Relaxed structures: Fm-3m PbTe(111) on R-3c Al2O3(01-12)

4 cells of PbTe(111) on 3 of Al2O3(01-12), with [10-1] along [2-1-10]; the film is strained by +3.2% and −3.8% in the plane and +0.7% along its normal. The learned potential PET-MAD placed the film on the substrate, for up to three pairs of terminations. DFT then relaxed up to 6 Å on each side of the interface, with the rest of the substrate held and the rest of the film rigid, and the same atoms of each slab alone.

The interface (60 Al, 90 O, 24 Pb and 24 Te atoms), relaxed in r2SCAN+rVV10:
198
Lattice="4.7491 0 0 0 15.3436 0 0 0 53.76" pbc="T T F"
O 3.141 1.017 7.037
O 3.983 3.575 7.038
O 3.141 6.132 7.037
O 3.983 8.689 7.038
O 3.141 11.246 7.037
O 3.983 13.803 7.038
Al 4.614 0.123 7.445
Al 2.51 2.68 7.446
Al 4.614 5.237 7.445
Al 2.51 7.795 7.446
Al 4.614 10.352 7.445
Al 2.51 12.909 7.446
O 0.93 1.597 7.951
O 1.445 4.154 7.951
O 0.93 6.712 7.951
O 1.445 9.268 7.951
O 0.93 11.826 7.951
O 1.445 14.383 7.951
Al 2.357 0.474 8.726
Al 0.019 3.032 8.727
Al 2.357 5.589 8.726
Al 0.019 8.146 8.727
Al 2.357 10.703 8.726
Al 0.019 13.261 8.727
O 3.11 2.291 9.176
O 4.014 4.849 9.177
O 3.11 7.406 9.176
O 4.014 9.964 9.177
O 3.11 12.521 9.176
O 4.014 15.078 9.177
O 1.638 0.562 10.453
O 0.736 3.118 10.453
O 1.638 5.676 10.453
O 0.736 8.232 10.453
O 1.638 10.791 10.453
O 0.736 13.347 10.453
Al 2.376 2.348 10.838
Al 4.748 4.905 10.839
Al 2.376 7.463 10.838
Al 4.748 10.02 10.839
Al 2.376 12.577 10.838
Al 4.748 15.134 10.839
O 3.829 1.233 11.546
O 3.295 3.791 11.546
O 3.829 6.348 11.546
O 3.295 8.905 11.546
O 3.829 11.462 11.546
O 3.295 14.02 11.546
Al 2.375 0.119 12.254
Al 0 2.676 12.254
Al 2.375 5.233 12.254
Al 0 7.79 12.254
Al 2.375 10.348 12.254
Al 0 12.905 12.254
O 1.647 1.909 12.61
O 0.727 4.466 12.61
O 1.647 7.023 12.61
O 0.727 9.58 12.61
O 1.647 12.138 12.61
O 0.727 14.695 12.61
O 3.102 0.206 13.955
O 4.022 2.763 13.955
O 3.102 5.32 13.955
O 4.022 7.878 13.955
O 3.102 10.435 13.955
O 4.022 12.992 13.955
Al 2.375 1.996 14.31
Al 0 4.553 14.31
Al 2.375 7.11 14.31
Al 0 9.668 14.31
Al 2.375 12.225 14.31
Al 0 14.782 14.31
O 0.92 0.881 15.018
O 1.454 3.438 15.018
O 0.92 5.996 15.018
O 1.454 8.553 15.018
O 0.92 11.11 15.018
O 1.454 13.667 15.018
Al 0 2.323 15.726
Al 2.375 4.881 15.726
Al 0 7.438 15.726
Al 2.375 9.995 15.726
Al 0 12.552 15.726
Al 2.375 15.11 15.726
O 3.102 1.556 16.081
O 4.022 4.114 16.081
O 3.102 6.671 16.081
O 4.022 9.228 16.081
O 3.102 11.785 16.081
O 4.022 14.343 16.081
O 0.727 2.411 17.427
O 1.647 4.968 17.427
O 0.727 7.525 17.427
O 1.647 10.082 17.427
O 0.727 12.64 17.427
O 1.647 15.197 17.427
Al 2.375 1.643 17.782
Al 0 4.201 17.782
Al 2.375 6.758 17.782
Al 0 9.315 17.782
Al 2.375 11.873 17.782
Al 0 14.43 17.782
O 3.831 0.529 18.479
O 3.3 3.082 18.481
O 3.831 5.641 18.477
O 3.292 8.201 18.479
O 3.824 10.754 18.481
O 3.293 13.312 18.477
Al 0.003 1.967 19.196
Al 2.382 4.524 19.19
Al 0.003 7.083 19.187
Al 2.371 9.638 19.197
Al 4.742 12.195 19.19
Al 2.372 14.755 19.187
O 1.648 1.204 19.58
O 0.743 3.755 19.572
O 1.646 6.311 19.575
O 0.726 8.875 19.58
O 1.632 11.427 19.573
O 0.73 13.982 19.575
O 4.01 7.144 20.842
O 3.114 14.817 20.842
O 4.042 2.041 20.887
O 3.119 4.565 20.864
O 3.081 9.713 20.888
O 4.004 12.236 20.863
Al 2.383 1.294 21.3
Al 0.033 3.824 21.285
Al 2.366 6.401 21.294
Al 4.74 8.966 21.301
Al 2.342 11.494 21.285
Al 0.009 14.072 21.292
O 0.927 5.285 22.039
O 1.447 12.957 22.04
O 0.936 0.154 22.055
O 1.462 2.729 22.066
O 1.438 7.827 22.055
O 0.913 10.401 22.068
Al 2.51 4.213 22.604
Al 4.63 6.778 22.578
Al 4.614 11.885 22.603
Al 2.494 14.45 22.578
Al 4.659 1.596 22.664
Al 2.465 9.267 22.67
O 3.136 0.76 22.969
O 4.014 3.315 23.048
O 3.159 5.874 22.973
O 3.99 8.432 22.97
O 3.111 10.988 23.049
O 3.966 13.546 22.974
Pb 0.808 4 24.962
Pb 1.579 11.68 24.957
Te 0.901 1.221 25.89
Te 1.486 8.896 25.874
Te 3.486 5.249 26.548
Te 3.649 12.918 26.553
Pb 3.346 2.319 27.808
Pb 3.797 9.986 27.796
Pb 1.044 6.26 28.476
Pb 1.341 13.933 28.477
Te 1.128 3.648 30.016
Te 1.253 11.32 30.017
Te 3.551 7.607 30.137
Te 3.583 15.28 30.137
Pb 1.193 1.036 31.953
Pb 3.567 4.872 31.953
Pb 1.193 8.708 31.953
Pb 3.567 12.544 31.953
Te 3.567 2.315 33.844
Te 1.193 6.151 33.844
Te 3.567 9.987 33.844
Te 1.193 13.823 33.844
Pb 1.193 3.594 35.735
Pb 3.567 7.43 35.735
Pb 1.193 11.265 35.735
Pb 3.567 15.101 35.735
Te 1.193 1.036 37.626
Te 3.567 4.872 37.626
Te 1.193 8.708 37.626
Te 3.567 12.544 37.626
Pb 3.567 2.315 39.517
Pb 1.193 6.151 39.517
Pb 3.567 9.987 39.517
Pb 1.193 13.823 39.517
Te 1.193 3.594 41.407
Te 3.567 7.43 41.407
Te 1.193 11.265 41.407
Te 3.567 15.101 41.407
Pb 3.569 4.829 43.134
Pb 3.569 12.501 43.134
Pb 1.197 1.03 43.48
Pb 1.197 8.701 43.48
Te 3.567 2.185 45.239
Te 1.19 5.971 45.21
Te 3.567 9.856 45.239
Te 1.19 13.643 45.21
Pb 3.562 7.286 46.675
Pb 3.562 14.957 46.675

The strained slab of Fm-3m PbTe(111) alone (24 Pb and 24 Te atoms), relaxed in r2SCAN+rVV10:
48
Lattice="4.7491 0 0 0 15.3436 0 0 0 35.84" pbc="T T F"
Pb 1.188 3.749 7.067
Pb 1.19 11.423 7.066
Te 3.563 5.138 8.443
Te 3.564 12.811 8.443
Te 1.19 1.163 8.461
Te 1.192 8.836 8.46
Pb 3.565 2.377 10.178
Pb 3.566 10.049 10.177
Pb 1.193 6.236 10.555
Pb 1.192 13.907 10.556
Te 1.191 3.641 12.265
Te 3.565 7.51 12.254
Te 1.191 11.312 12.266
Te 3.565 15.182 12.255
Pb 1.191 0.985 14.137
Pb 3.566 4.821 14.137
Pb 1.191 8.656 14.137
Pb 3.566 12.492 14.137
Te 3.566 2.263 16.028
Te 1.191 6.099 16.028
Te 3.566 9.935 16.028
Te 1.191 13.771 16.028
Pb 1.191 3.542 17.919
Pb 3.566 7.378 17.919
Pb 1.191 11.214 17.919
Pb 3.566 15.05 17.919
Te 1.191 0.985 19.81
Te 3.566 4.821 19.81
Te 1.191 8.656 19.81
Te 3.566 12.492 19.81
Pb 3.566 2.263 21.701
Pb 1.191 6.099 21.701
Pb 3.566 9.935 21.701
Pb 1.191 13.771 21.701
Te 1.191 3.542 23.592
Te 3.566 7.378 23.592
Te 1.191 11.214 23.592
Te 3.566 15.05 23.592
Pb 3.568 4.778 25.318
Pb 3.568 12.449 25.318
Pb 1.196 0.978 25.664
Pb 1.196 8.649 25.664
Te 3.566 2.133 27.424
Te 1.188 5.92 27.395
Te 3.566 9.805 27.424
Te 1.188 13.591 27.395
Pb 3.56 7.234 28.86
Pb 3.56 14.906 28.86
